Relaxed surfaces of Lu12GeZr10SiO42 (P1)

Miller indices refer to the conventional cell with roughly a = 8.8 Å, b = 10.8 Å, c = 10.8 Å, alpha = 95.0°, beta = 100.2°, gamma = 109.1°. A slab's termination, or an adsorbate's site, needn't be the most stable one. Unless it was free, the lattice is the bulk crystal's, which may come from another functional.

A (-212) slab (3 Ge, 36 Lu, 126 O, 3 Si and 30 Zr atoms), relaxed in r2SCAN with the first 66 atoms held:
198
Lattice="12.6205 0 0 1.6901 20.3646 0 0 0 25.2961" pbc="T T F"
O 12.537 7.887 11.343
O 7.06 17.962 11.257
O 2.889 9.616 11.724
O 9.697 19.797 11.654
O 11.837 0.963 11.816
O 2.456 2.767 11.75
O 6.458 10.881 11.832
O 9.539 12.903 11.751
O 12.703 14.694 11.769
O 5.729 4.26 11.853
Zr 2.039 7.561 12.044
Zr 9.269 17.676 12.01
O 8.393 6.397 12.116
O 10.713 10.584 12.121
O 3.273 16.444 12.112
Zr 1.463 0.765 12.167
Zr 8.737 10.809 12.174
O 3.404 0.314 12.256
Lu 4.569 2.294 12.341
Lu 11.646 5.526 12.287
Lu 5.108 9.051 12.277
Zr 2.309 14.326 12.325
Lu 12.685 19.229 12.305
Zr 8.065 4.218 12.439
O 1.804 12.422 12.434
Lu 11.963 12.421 12.378
Lu 5.53 15.624 12.45
O 3.924 7.185 12.548
O 11.189 17.719 12.503
O 2.581 19.191 12.513
O 1.353 5.709 12.567
O 12.395 3.593 12.768
O 4.262 13.9 12.778
O 9.962 4.316 12.949
O 8.673 8.922 12.857
O 9.489 15.817 12.885
O 8.401 2.253 12.952
O 6.992 14.243 13.03
Lu 6.394 19.239 13.12
Lu 10.721 2.309 13.243
Lu 11.712 9.058 13.216
O 5.832 0.883 13.297
Si 8.052 7.488 13.325
O 6.41 7.61 13.316
Lu 5.777 12.413 13.259
Ge 2.593 17.603 13.294
Zr 7.766 0.387 13.376
Zr 1.637 3.819 13.371
Lu 5.123 5.679 13.43
Zr 2.164 10.66 13.383
Zr 8.961 13.979 13.415
O 13.482 17.522 13.352
Lu 11.969 15.933 13.467
O 12.805 10.903 13.634
O 9.991 0.129 13.748
O 11.132 6.978 13.686
O 1.377 8.603 13.721
O 4.417 10.606 13.708
O 5.506 17.314 13.677
O 8.468 18.677 13.737
O 8.082 11.886 13.822
O 1.261 1.712 13.899
O 3.845 3.848 13.855
O 7.038 4.873 14.039
O 11.158 13.772 13.981
O 1.5 15.067 13.968
O 10.1 4.122 7.937
O 11.153 18.434 7.89
O 4.14 7.855 7.987
O 13.441 13.358 8.133
O 3.285 1.241 8.197
O 6.286 3.242 8.246
O 1.308 4.485 8.225
O 6.874 9.988 8.183
O 10.392 11.621 8.191
O 4.453 14.699 8.181
O 14.067 20.205 8.17
O 8.157 7.733 8.331
O 8.507 14.899 8.305
O 7.375 0.874 8.447
Lu 2.523 6.247 8.53
Zr 13.082 18.33 8.507
O 12.605 6.718 8.636
Zr 6.101 8.05 8.565
O 1.865 10.945 8.578
Zr 12.482 11.497 8.588
Lu 10.2 16.372 8.559
O 2.477 17.775 8.579
Zr 5.357 1.26 8.651
Lu 8.496 2.827 8.652
Zr 11.835 4.658 8.728
Lu 9.361 9.606 8.657
Lu 2.981 13.038 8.677
Zr 6.482 14.992 8.746
O 6.815 17.034 8.655
Lu 3.631 19.789 8.664
O 11.936 9.495 8.82
O 12.562 16.371 8.898
O 6.987 19.671 9.208
Lu 2.237 2.883 9.433
O 3.71 4.703 9.404
O 4.367 11.563 9.415
O 6.982 13.051 9.435
Lu 9.272 13.06 9.44
O 9.779 1.339 9.503
Lu 3.218 9.554 9.46
O 10.771 14.564 9.523
Lu 10.232 19.764 9.464
O 12.448 2.905 9.565
O 6.382 6.285 9.572
Lu 3.652 16.326 9.632
Zr 11.737 1.037 9.743
Ge 11.913 7.953 9.685
Zr 6.325 11.147 9.719
Zr 12.742 14.532 9.725
Si 6.469 18.214 9.729
Zr 5.672 4.386 9.8
O 4.812 18.298 9.752
Lu 8.783 6.308 9.885
O 10.155 8.023 9.925
O 2.29 7.644 10.03
O 9.574 17.639 10.018
O 1.331 0.79 10.095
O 8.515 10.842 10.132
O 5.373 9.077 10.157
O 2.367 14.518 10.157
O 12.528 19.272 10.165
O 4.957 2.264 10.266
O 8.016 4.15 10.305
O 10.872 5.435 10.302
O 12.316 12.373 10.284
O 5.571 15.531 10.414
O 8.517 7.251 14.914
O 3.113 17.59 14.972
O 11.042 2.162 15.32
O 11.228 9.148 15.252
O 6.069 19.27 15.288
O 1.624 3.965 15.411
O 5.562 12.487 15.356
O 11.323 16.124 15.429
O 7.875 0.168 15.504
O 2.419 10.741 15.482
O 4.764 5.613 15.617
O 8.978 13.909 15.611
Zr 10.845 6.927 15.685
Zr 5.182 17.133 15.668
O 4.021 8.509 15.802
O 6.622 10.008 15.793
Zr 4.673 10.46 15.804
O 3.277 1.615 15.896
Lu 8.144 18.823 15.925
Zr 11.859 20.29 15.905
Zr 3.872 3.52 15.98
Lu 7.733 11.984 16.031
O 13.823 20.179 15.959
Lu 0.816 1.697 16.074
Lu 7.029 4.95 16.143
Lu 1.595 8.471 16.074
Zr 11.205 13.936 16.064
Lu 2.192 15.233 16.097
O 4.47 15.247 16.083
O 10.418 5.072 16.155
O 13.129 13.872 16.199
O 7.06 16.739 16.16
O 12.804 6.837 16.302
O 5.868 3.153 16.357
Lu 7.915 8.543 16.579
Ge 4.459 7.019 16.661
O 11.66 18.371 16.742
Lu 1.203 11.948 16.793
O 11.407 12.01 16.775
Si 10.875 16.922 16.77
Zr 10.447 3.209 16.878
O 8.97 10.517 16.934
Lu 2.416 18.611 16.858
Zr 5.362 20.291 16.9
Lu 7.299 1.629 16.989
Zr 10.978 9.971 16.955
Zr 4.88 13.401 17.026
O 9.33 17.385 16.955
O 8.362 3.585 17.09
Lu 8.287 15.335 17.058
Lu 1.209 5.01 17.156
O 6.204 7.095 17.156
O 9.98 8.064 17.243
O 2.84 13.378 17.2
O 4.594 18.329 17.19
O 9.551 1.232 17.314
O 2.79 6.89 17.258
O 13.068 9.872 17.311
O 1.722 16.765 17.333
O 5.706 0.087 17.38
O 1.709 0.251 17.407
O 12.402 3.313 17.47
O 4.655 11.426 17.513
O 6.899 13.691 17.48
O 3.049 4.119 17.619
O 10.624 15.408 17.583

A (-122) slab (3 Ge, 36 Lu, 126 O, 3 Si and 30 Zr atoms), relaxed in r2SCAN with the first 66 atoms held:
198
Lattice="15.874 0 0 6.1591 16.1204 0 0 0 25.4486" pbc="T T F"
O 16.879 7.565 11.273
O 6.357 11.375 11.335
O 10.993 3.574 11.367
O 4.102 6.447 11.384
O 14.996 14.489 11.354
O 12.014 15.809 11.399
O 1.465 1.061 11.52
O 12.508 9.027 11.548
O 18.472 13.249 11.454
O 7.588 5.425 11.62
O 14.386 2.371 11.66
Lu 7.907 0.354 11.793
O 9.622 10.731 11.754
Lu 9.864 5.661 11.895
Lu 18.799 8.453 11.91
O 6.848 13.908 11.946
Zr 13.117 4.236 11.974
Zr 8.167 12.443 12.001
Zr 17.174 15.044 11.955
Ge 4.099 1.952 12.107
Zr 6.121 7.112 12.051
Lu 11.852 11.019 12.084
Lu 20.573 14.108 12.077
Lu 16.533 3.174 12.242
Si 15.15 10.031 12.171
O 19.383 10.478 12.209
O 8.168 2.396 12.308
O 5.344 3.177 12.399
O 14.851 5.08 12.444
O 12.005 5.874 12.394
O 7.279 8.745 12.411
O 16.662 10.583 12.435
O 9.43 14.003 12.523
O 18.978 15.768 12.492
O 2.819 3.01 12.608
O 12.232 13.039 12.594
O 10.014 0.468 12.732
O 17.415 5.101 12.726
O 14.084 11.166 12.708
O 9.92 7.642 12.796
Zr 16.155 6.624 12.875
Zr 18.14 11.843 12.948
Lu 7.741 15.6 12.877
Lu 3.655 4.96 12.988
O 4.842 8.372 12.955
Zr 11.283 14.745 12.961
Zr 7.135 3.93 13.056
Lu 12.049 7.828 13.144
O 14.974 8.646 13.091
Lu 5.567 10.385 13.078
Lu 14.387 13.314 13.09
O 4.019 0.579 13.215
Lu 10.303 2.528 13.15
Zr 8.944 9.386 13.25
O 21.466 15.733 13.197
Zr 14.03 1.104 13.296
O 16.671 13.567 13.384
O 12.557 2.994 13.542
O 5.776 5.697 13.544
O 9.279 4.481 13.57
O 20.213 12.565 13.566
O 13.341 15.357 13.622
O 17.971 7.565 13.667
O 7.762 11.343 13.671
O 11.101 9.891 13.996
O 15.807 2.118 14.176
O 15.385 3.165 7.659
O 5.056 7.722 7.729
O 19.293 14.478 7.702
O 16.076 15.706 7.655
O 8.181 6.372 7.758
O 10.225 11.995 7.768
O 11.476 5.171 7.885
O 6.411 1.477 7.995
O 17.304 9.384 7.956
O 6.748 13.432 8.136
Lu 7.029 8.202 8.249
Lu 11.904 0.075 8.251
O 2.707 2.747 8.309
Zr 10.095 6.75 8.329
O 13.612 10.866 8.312
Zr 16.902 4.112 8.394
Zr 12.057 12.371 8.548
Lu 8.982 13.74 8.487
O 13.27 14.088 8.515
Zr 21.119 14.915 8.512
O 12.129 2.19 8.613
O 9.121 2.781 8.608
O 2.379 5.924 8.607
Lu 13.506 6.029 8.58
O 20.098 11.096 8.616
O 0.58 0.213 8.659
Lu 4.869 2.869 8.73
O 15.608 5.676 8.703
O 7.238 10.297 8.653
O 16.189 12.902 8.667
O 5.272 4.899 8.761
O 14.565 8.028 8.817
O 9.335 8.547 8.794
Lu 15.796 10.844 8.755
O 9.538 15.813 8.799
Si 7.721 1.964 8.926
O 11.974 7.628 8.898
Ge 18.747 9.988 8.877
Zr 15.245 14.662 9.004
Zr 4.246 6.627 9.106
Lu 16.72 7.447 9.149
Zr 10.982 3.644 9.209
O 13.876 0.295 9.331
Lu 18.438 13.09 9.335
Lu 11.717 15.644 9.339
Lu 14.365 2.355 9.375
Lu 9.418 10.567 9.415
Zr 6.166 11.818 9.365
Zr 2.043 1.165 9.537
Lu 7.368 5.15 9.453
Zr 13.108 9.212 9.564
O 10.928 13.688 9.574
O 8.053 0.523 9.659
O 19.083 8.49 9.723
O 6.888 3.065 9.811
O 9.67 5.487 9.792
O 17.736 11.096 9.799
O 13.15 4.356 9.899
O 11.624 10.906 9.915
O 8.322 12.386 9.937
O 20.659 13.565 9.934
O 17.307 15.102 9.91
O 6.386 7.136 9.968
O 16.538 3.1 10.055
O 4.139 1.669 10.377
O 14.937 9.954 10.554
O 8.147 15.624 14.908
O 7.214 3.494 14.999
O 15.803 6.597 14.963
O 17.988 11.858 15.025
O 13.313 1.088 15.142
O 3.46 5.409 15.069
O 12.861 7.904 15.059
O 11.082 14.657 15.072
O 8.47 9.129 15.152
O 5.536 10.617 15.227
O 14.629 13.545 15.231
O 10.462 2.764 15.336
Lu 14.917 8.552 15.482
Lu 3.789 0.599 15.597
O 4.267 2.672 15.621
Zr 18.062 7.166 15.644
Lu 16.936 13.873 15.619
Zr 9.056 4.495 15.747
O 7.736 5.984 15.737
Zr 20.188 12.455 15.677
Si 15.978 2.087 15.842
Lu 12.709 3.079 15.759
Lu 5.545 6.25 15.848
Ge 11.087 10.141 15.777
Zr 13.176 15.339 15.776
O 15.092 10.584 16.022
O 9.825 11.327 15.997
Lu 7.627 11.605 15.956
O 13.008 5.154 16.106
O 6.054 13.312 16.114
O 1.606 2.625 16.204
O 3.983 7.847 16.218
O 17.172 15.878 16.238
O 12.357 11.264 16.327
O 19.082 14.038 16.288
O 5.834 0.712 16.406
O 14.898 3.233 16.376
O 16.994 8.717 16.355
Zr 3.086 4.056 16.472
O 8.487 0.242 16.556
O 15.653 0.616 16.561
Lu 6.22 2.793 16.642
Lu 15.221 5.416 16.591
O 10.277 5.991 16.553
Zr 12.239 6.917 16.615
Lu 8.592 7.718 16.596
Lu 10.705 13.179 16.563
Zr 7.465 15.083 16.619
Lu 17.327 10.786 16.693
Zr 14.231 12.262 16.669
Lu 13.059 0.007 16.797
Zr 10.024 1.494 16.835
O 10.861 8.684 16.753
O 17.438 5.532 16.899
Zr 5.287 9.538 16.897
O 8.621 13.391 16.866
O 6.479 7.84 17.033
O 19.52 10.937 17.095
O 12.79 13.802 17.132
O 8.616 3.109 17.208
O 4.983 4.579 17.209
O 14.149 7.239 17.269
O 16.172 12.608 17.273
O 8.944 16.084 17.354
O 11.955 1.843 17.483
O 6.807 10.511 17.571

A (-111) slab (2 Ge, 24 Lu, 84 O, 2 Si and 20 Zr atoms), relaxed in r2SCAN with the first 51 atoms held:
132
Lattice="11.4339 0 0 1.6629 12.5104 0 0 0 28.5683" pbc="T T F"
Lu 5.73 4.839 11.854
O 10.01 6.323 11.901
O 6.071 7.278 11.908
O 3.499 5.883 12.007
Zr 8.075 7.375 12.242
Zr 4.316 8.02 12.415
O 8.526 9.587 12.531
O 10.96 0.718 12.571
O 7.666 5.432 12.556
O 5.117 9.884 12.708
Lu 6.866 11.179 12.687
O 2.387 9.249 12.893
Lu 3.561 11.37 12.95
O 3.572 0.112 13.057
O 6.181 0.864 13.05
Zr 11.758 2.84 13.192
Zr 4.202 2.015 13.337
O 2.377 2.789 13.424
O 9.71 3.544 13.535
O 0.694 4.728 13.673
O 4.865 4.142 13.806
Lu 2.78 5.238 14.013
Lu 10.844 6.408 13.97
O 4.036 7.242 14.209
O 8.83 7.526 14.18
O 11.277 8.889 14.155
O 1.451 6.941 14.413
Ge 1.585 8.67 14.385
Zr 9.423 9.713 14.45
O 10.131 11.577 14.389
Lu 10.265 0.138 14.745
O 7.541 10.964 14.697
O 2.361 11.505 14.655
Lu 6.79 0.465 15.105
O 11.262 2.098 15.149
O 4.941 1.881 15.273
Zr 9.33 3.352 15.473
O 8.585 1.5 15.558
O 7.527 4.232 15.671
O 9.984 5.51 15.743
Zr 5.475 4.166 15.814
O 6.736 8.366 15.926
Lu 7.873 6.527 15.964
O 2.27 9.103 15.954
Lu 4.67 7.885 16.09
O 3.37 4.777 16.208
O 5.794 6.037 16.329
O 9.058 9.557 16.393
O 4.894 10.203 16.415
Zr 3.079 11.137 16.514
Zr 6.962 10.216 16.57
O 4.626 3.659 7.657
O 6.105 7.304 7.684
Zr 5.1 5.533 7.963
O 9.585 7.268 8.04
O 3.459 6.653 8.165
Lu 7.829 8.4 8.366
Lu 4.274 8.745 8.579
O 2.786 10.353 8.639
O 1.682 1.863 8.709
O 8.672 10.413 8.658
O 6.051 9.846 8.852
Zr 7.064 11.658 9.073
O 3.494 0.018 9.197
O 5.908 1.161 9.194
Lu 3.859 2.35 9.187
Zr 3.092 12.374 9.232
Lu 0.553 3.64 9.472
O 9.973 4.759 9.569
O 0.91 5.966 9.659
Zr 10.44 6.785 9.743
O 11.013 0.612 9.829
O 2.624 3.987 9.938
O 5.072 5.409 9.879
Zr 2.87 5.937 10.077
O 11.284 8.673 10.24
O 8.55 8.023 10.338
O 3.379 8.194 10.477
Lu 1.679 9.719 10.58
Lu 9.641 10.074 10.608
O 7.853 11.666 10.877
O 7.212 3.409 11.013
O 2.972 11.48 11.005
O 8.698 1.077 11.145
Zr 6.694 1.506 11.058
Si 10.14 0.314 11.172
O 11.478 11.194 11.157
O 11.246 3.2 11.319
O 4.749 2.503 11.396
Lu 9.162 4.167 11.521
O 12.65 12.211 16.944
O 2.21 0.397 16.991
O 7.419 12.446 17.109
Lu 4.016 1.478 17.226
Lu 0.412 1.751 17.298
O 10.22 3.414 17.418
O 5.36 3.186 17.561
O 11.033 7.532 17.581
O 2.288 2.917 17.7
Si 2.663 4.509 17.688
Zr 10.698 5.588 17.707
O 1.301 5.414 17.799
O 3.64 7.438 17.821
O 8.568 6.632 17.947
Lu 1.559 8.273 18.052
Lu 9.64 9.002 18.403
O 2.612 10.342 18.382
O 7.511 10.144 18.56
Zr 6.72 0.017 18.935
O 11.573 9.629 18.895
O 10.044 11.611 18.893
O 3.617 4.834 19.016
Zr 12.171 11.612 19.008
O 10.665 1.272 19.128
O 7.363 1.858 19.098
Lu 9.282 2.89 19.307
O 4.589 1.295 19.508
Lu 5.78 3.63 19.503
O 9.957 5.089 19.534
Zr 4.128 6.864 19.566
O 6.023 5.892 19.679
Zr 8.085 6.094 19.795
O 2.457 7.91 20.101
O 7.71 4.115 20.319
O 5.08 8.554 20.294
O 8.353 8.064 20.35
Lu 6.861 9.598 20.429
Lu 3.187 9.964 20.361
O 5.004 11.202 20.727
O 1.658 11.318 20.695
Ge 4.314 0.129 20.821
O 7.572 11.814 20.808

A (010) slab (2 Ge, 24 Lu, 84 O, 2 Si and 20 Zr atoms), relaxed in r2SCAN with the first 66 atoms held:
132
Lattice="8.7325 0 0 1.9351 10.6335 0 0 0 34.4038" pbc="T T F"
O 1.634 1.025 12.664
O 5.191 5.423 12.686
O 4.159 0.08 12.806
Si 4.477 10.29 12.783
Zr 6.959 4.035 12.903
Ge 3.496 4.957 12.855
O 2.621 6.453 12.925
O 9.387 7.918 12.858
Zr 7.947 9.276 12.974
O 5.42 2.73 13.082
O 8.442 2.745 13.2
O 6.501 7.928 13.233
O 3.792 9.447 14.043
O 3.024 3.848 14.178
Lu 2.103 7.918 14.479
Lu 1.281 2.326 14.556
O 7.26 5.041 14.656
O 9.029 9.707 14.681
Lu 4.625 2.193 14.938
Lu 5.796 6.868 14.878
O 2.921 1.103 15.261
O 3.789 6.441 15.26
O 1.241 6.495 15.959
O 5.594 8.737 15.975
Zr 4.16 10.071 16.149
O 0.474 1.091 16.196
O 6.07 1.382 16.216
Zr 2.95 4.945 16.24
O 1.179 3.778 16.302
Zr 8.322 5.383 16.404
Zr 9.42 10.583 16.419
O 2.368 9.05 16.538
O 4.433 3.576 16.593
O 6.845 6.649 16.717
O 7.546 3.915 17.687
O 8.481 9.297 17.733
Lu 6.502 8.417 17.916
Lu 5.838 2.676 17.991
O 5.017 10.221 18.014
Lu 0.504 2.487 18.066
O 3.01 5.583 18.105
Lu 1.637 7.627 18.115
O 7.615 1.076 18.427
O 8.825 6.151 18.408
O 2.159 2.047 19.318
O 3.329 7.709 19.427
O 6.084 6.825 19.461
Zr 7.612 5.135 19.603
O 5.21 1.466 19.719
O 5.708 4.206 19.71
Zr 4.218 5.927 19.705
Zr 8.667 10.367 19.739
Zr 3.329 0.499 19.796
O 8.788 3.583 20.036
O 9.715 8.692 19.969
O 6.806 9.477 19.995
O 3.358 4.518 20.986
O 4.079 10.09 20.998
Lu 1.657 3.065 21.329
Lu 2.626 8.557 21.314
O 7.505 0.304 21.502
Lu 5.085 2.987 21.461
O 7.837 5.958 21.468
Lu 6.303 7.965 21.462
O 4.335 6.937 21.688
O 3.359 1.692 21.792
O 2.334 2.638 7.691
O 3.325 8.026 7.702
O 7.742 2.938 7.912
O 8.765 8.444 7.915
Lu 4.841 6.52 8.112
Lu 1.523 6.958 8.101
Lu 3.91 1.242 8.209
Lu 0.571 1.531 8.177
O 3.209 5.321 8.238
O 4.256 10.629 8.426
O 6.39 5.535 9.173
O 5.462 0.309 9.288
O 9.48 5.296 9.316
Zr 2.449 3.85 9.404
Zr 7.735 4.113 9.484
Zr 3.481 9.11 9.542
Zr 8.737 9.479 9.58
O 10.542 10.616 9.571
O 3.902 2.474 9.873
O 4.783 7.555 9.85
O 0.778 2.656 9.952
O 1.749 7.921 9.972
O 6.93 2.851 10.916
O 7.748 8.313 10.87
Lu 5.208 1.508 11.289
O 2.668 4.536 11.341
Lu 6.228 6.902 11.255
Lu 9.785 6.439 11.421
O 4.15 9.537 11.391
Lu 8.606 1.376 11.481
O 7.836 5.368 11.587
O 6.839 0.094 11.72
O 1.728 6.79 22.366
O 6.946 2.626 22.64
O 0.7 1.567 22.736
Si 7.828 1.257 22.754
Ge 8.796 6.629 22.764
O 8.016 8.168 22.85
O 5.898 9.476 22.875
Zr 2.46 0.141 23.022
Zr 3.414 5.528 22.957
O 5.074 4.429 23.149
O 2.015 4.135 23.376
O 3.003 9.408 23.474
O 7.225 0.453 24.076
O 8.353 5.64 24.174
Lu 6.708 4.027 24.461
Lu 7.378 9.561 24.483
O 3.597 0.592 24.682
O 3.571 6.594 24.685
O 8.344 2.881 25.419
O 9.102 8.286 25.398
Lu 1.418 3.927 25.468
Lu 2.422 8.79 25.468
O 6.425 8.026 25.603
O 5.691 2.641 25.651
Zr 7.468 1.134 25.986
Zr 8.186 6.622 25.998
Zr 4.914 6.879 26.1
Zr 4.196 1.582 26.227
O 6.447 5.45 26.205
O 0.21 0.009 26.382
O 5.734 0.169 26.529
O 2.793 2.869 26.593
O 9.617 5.57 26.674
O 3.759 8.07 26.998
